Relaxed structures: F-43m LiZnP(110) on Fd-3m Ge(110)

3 cells of LiZnP(110) on 3 of Ge(110), with [1-1-2] along [1-1-2]; the film is strained by −0.5% and −0.5% in the plane and +0.4% along its normal. The learned potential PET-MAD placed the film on the substrate, for up to three pairs of terminations. DFT then relaxed up to 6 Å on each side of the interface, with the rest of the substrate held and the rest of the film rigid, and the same atoms of each slab alone.

The interface (66 Ge, 6 H, 33 Li, 33 P and 33 Zn atoms), relaxed in r2SCAN+rVV10:
171
Lattice="4.0008 5.658 0 -8.0016 5.658 0 0 0 57.6" pbc="T T F"
H 0.011 1.942 6.945
H -6 5.136 6.941
H -1.999 5.136 6.941
H 2.002 5.136 6.941
H -3.99 7.6 6.945
H 0.011 7.6 6.945
Ge -3.997 2.852 8.187
Ge 0.004 2.852 8.187
Ge -1.997 4.229 8.187
Ge 2.004 4.229 8.187
Ge -3.997 8.509 8.187
Ge -1.997 9.887 8.187
Ge 0.004 1.418 10.158
Ge -5.998 5.659 10.158
Ge -1.997 5.659 10.158
Ge 2.004 5.659 10.158
Ge -3.997 7.076 10.158
Ge 0.004 7.076 10.158
Ge -3.999 2.829 12.161
Ge 0.002 2.829 12.161
Ge -5.999 4.246 12.16
Ge -1.998 4.246 12.16
Ge 2.003 4.246 12.16
Ge -3.999 8.487 12.161
Ge 0 1.415 14.161
Ge -6.001 5.658 14.161
Ge -2 5.658 14.161
Ge 2 5.658 14.161
Ge -4.001 7.072 14.161
Ge 0 7.072 14.161
Ge -4.001 2.829 16.162
Ge 0 2.829 16.162
Ge -6.001 4.244 16.162
Ge -2 4.244 16.162
Ge 2 4.244 16.162
Ge -4.001 8.487 16.162
Ge 0 1.415 18.162
Ge -6.001 5.658 18.162
Ge -2 5.658 18.162
Ge 2 5.658 18.162
Ge -4.001 7.072 18.162
Ge 0 7.072 18.162
Ge -4.001 2.829 20.162
Ge 0 2.829 20.162
Ge -6.001 4.244 20.162
Ge -2 4.244 20.162
Ge 2 4.244 20.162
Ge -4.001 8.487 20.162
Ge 0 1.415 22.163
Ge -6.001 5.658 22.163
Ge -2 5.658 22.163
Ge 2 5.658 22.163
Ge -4.001 7.072 22.163
Ge 0 7.072 22.163
Ge -1.95 4.256 24.124
Ge 0.008 2.807 24.162
Ge -3.968 2.865 24.184
Ge 1.985 4.252 24.177
Ge -4.045 8.459 24.16
Ge -2.034 9.861 24.165
Ge -1.904 5.764 26.008
Ge -4.063 6.878 26.033
Ge 0 1.438 26.187
Ge -6.111 5.541 26.2
Ge 2.007 5.678 26.186
Ge 0.067 7.183 26.244
Ge -4.035 8.235 28.004
Ge -3.91 3.213 28.139
Ge 1.992 4.091 28.084
Ge -1.82 4.575 28.063
Ge -0.128 2.795 28.213
Ge -2.196 9.874 28.291
Li 0.163 6.285 29.983
Li 1.605 2.503 30.241
P -4.154 7.116 30.171
Zn -1.06 1.768 30.274
P 2.374 5.065 30.267
Zn -2.394 5.448 30.29
P -3.157 3.011 30.44
Li -4.989 4.765 30.424
Zn -3.55 9.509 30.493
Zn 0.969 4.568 32.24
P 0.299 2.226 32.32
Li -1.723 3.605 32.332
P -1.053 5.934 32.293
Li -2.982 7.467 32.276
Li 3.649 5.547 32.357
Zn -5.705 6.546 32.389
Zn -0.411 8.268 32.372
P -2.287 9.849 32.447
Li 1.63 2.712 34.343
P 2.297 5.054 34.318
Zn -2.347 5.499 34.311
Li 0.287 6.429 34.315
P -4.324 6.979 34.322
Zn -1.024 1.747 34.351
P -3.033 3.135 34.353
Li -4.968 4.612 34.401
Zn -3.686 9.335 34.367
P 0.312 2.225 36.355
Li -1.693 3.64 36.355
Zn 0.98 4.585 36.355
Li 3.641 5.526 36.355
P -1.022 5.997 36.355
Zn -5.688 6.471 36.355
Li -3.027 7.412 36.355
Zn -0.354 8.357 36.355
P -2.355 9.769 36.355
Zn -1.021 1.756 38.374
Li 1.641 2.697 38.374
P -3.022 3.168 38.374
Li -5.027 4.583 38.374
P 2.313 5.054 38.374
Zn -2.354 5.528 38.374
Li 0.307 6.469 38.374
P -4.356 6.94 38.374
Zn -3.688 9.3 38.374
P 0.312 2.225 40.393
Li -1.693 3.64 40.393
Zn 0.98 4.585 40.392
Li 3.641 5.526 40.393
P -1.022 5.997 40.393
Zn -5.688 6.471 40.392
Li -3.027 7.412 40.393
Zn -0.354 8.357 40.392
P -2.355 9.769 40.393
Zn -1.021 1.756 42.411
Li 1.641 2.697 42.412
P -3.022 3.168 42.412
Li -5.027 4.583 42.412
P 2.313 5.054 42.412
Zn -2.354 5.528 42.411
Li 0.307 6.469 42.412
P -4.356 6.94 42.412
Zn -3.688 9.3 42.411
P 0.312 2.225 44.43
Li -1.693 3.64 44.431
Zn 0.98 4.585 44.43
Li 3.641 5.526 44.431
P -1.022 5.997 44.43
Zn -5.688 6.471 44.43
Li -3.027 7.412 44.431
Zn -0.354 8.357 44.43
P -2.355 9.769 44.43
Zn -1.032 1.751 46.43
Li 1.633 2.694 46.439
P -3.028 3.167 46.423
Li -5.035 4.58 46.439
P 2.307 5.053 46.423
Zn -2.365 5.523 46.43
Li 0.299 6.466 46.439
P -4.361 6.939 46.423
Zn -3.699 9.295 46.43
Li -1.655 3.654 48.386
Li 3.68 5.54 48.386
Li -2.988 7.426 48.386
P 0.346 2.238 48.484
Zn 1.023 4.6 48.486
P -0.988 6.01 48.484
Zn -5.645 6.486 48.486
Zn -0.31 8.372 48.486
P -2.322 9.782 48.484
Zn -1.341 1.643 50.046
Zn -2.675 5.415 50.046
Zn -4.008 9.187 50.046
P -3.038 3.164 50.493
P 2.296 5.05 50.493
P -4.372 6.936 50.493
Li 1.572 2.674 50.682
Li -5.096 4.56 50.682
Li 0.239 6.446 50.682

The strained slab of F-43m LiZnP(110) alone (33 Li, 33 P and 33 Zn atoms), relaxed in r2SCAN+rVV10:
99
Lattice="4.0008 5.658 0 -8.0016 5.658 0 0 0 33.6" pbc="T T F"
Li 1.554 2.658 6.475
Li -5.113 4.543 6.476
Li 0.221 6.43 6.476
P -3.041 3.156 6.677
P 2.293 5.042 6.677
P -4.375 6.928 6.677
Zn -1.346 1.633 7.147
Zn -2.68 5.405 7.147
Zn -4.013 9.178 7.147
P 0.337 2.229 8.713
Zn 1.017 4.59 8.685
P -0.996 6.001 8.712
Zn -5.651 6.476 8.685
Zn -0.317 8.363 8.685
P -2.33 9.773 8.713
Li -1.664 3.643 8.791
Li 3.67 5.529 8.79
Li -2.998 7.415 8.79
Li 1.631 2.683 10.748
Li -5.037 4.569 10.748
Li 0.297 6.455 10.748
Zn -1.031 1.744 10.761
P -3.033 3.157 10.759
P 2.302 5.044 10.759
Zn -2.364 5.516 10.761
P -4.366 6.929 10.759
Zn -3.698 9.288 10.761
P 0.305 2.216 12.764
Li -1.7 3.63 12.764
Zn 0.973 4.575 12.764
Li 3.635 5.516 12.764
P -1.028 5.987 12.764
Zn -5.695 6.461 12.764
Li -3.033 7.402 12.764
Zn -0.361 8.347 12.764
P -2.362 9.759 12.764
Zn -1.028 1.746 14.783
Li 1.634 2.687 14.783
P -3.029 3.159 14.783
Li -5.034 4.573 14.783
P 2.306 5.045 14.783
Zn -2.361 5.518 14.783
Li 0.301 6.459 14.783
P -4.362 6.931 14.783
Zn -3.695 9.29 14.783
P 0.305 2.216 16.802
Li -1.7 3.63 16.802
Zn 0.973 4.575 16.802
Li 3.635 5.516 16.802
P -1.028 5.987 16.802
Zn -5.695 6.461 16.802
Li -3.033 7.402 16.802
Zn -0.361 8.347 16.802
P -2.362 9.759 16.802
Zn -1.028 1.746 18.821
Li 1.634 2.687 18.821
P -3.029 3.159 18.821
Li -5.034 4.573 18.821
P 2.306 5.045 18.821
Zn -2.361 5.518 18.821
Li 0.301 6.459 18.821
P -4.362 6.931 18.821
Zn -3.695 9.29 18.821
P 0.305 2.216 20.84
Li -1.7 3.63 20.84
Zn 0.973 4.575 20.84
Li 3.635 5.516 20.84
P -1.028 5.987 20.84
Zn -5.695 6.461 20.84
Li -3.033 7.402 20.84
Zn -0.361 8.347 20.84
P -2.362 9.759 20.84
Zn -1.039 1.741 22.839
Li 1.626 2.684 22.849
P -3.034 3.157 22.833
Li -5.042 4.57 22.849
P 2.3 5.043 22.833
Zn -2.372 5.513 22.839
Li 0.292 6.456 22.849
P -4.368 6.929 22.833
Zn -3.706 9.285 22.839
Li -1.661 3.644 24.795
Li 3.673 5.53 24.795
Li -2.995 7.416 24.795
P 0.339 2.228 24.893
Zn 1.017 4.59 24.895
P -0.995 6 24.893
Zn -5.651 6.476 24.895
Zn -0.317 8.362 24.895
P -2.328 9.772 24.893
Zn -1.348 1.633 26.455
Zn -2.682 5.405 26.455
Zn -4.015 9.177 26.455
P -3.045 3.154 26.902
P 2.29 5.04 26.902
P -4.378 6.926 26.902
Li 1.566 2.664 27.091
Li -5.103 4.55 27.091
Li 0.232 6.436 27.091
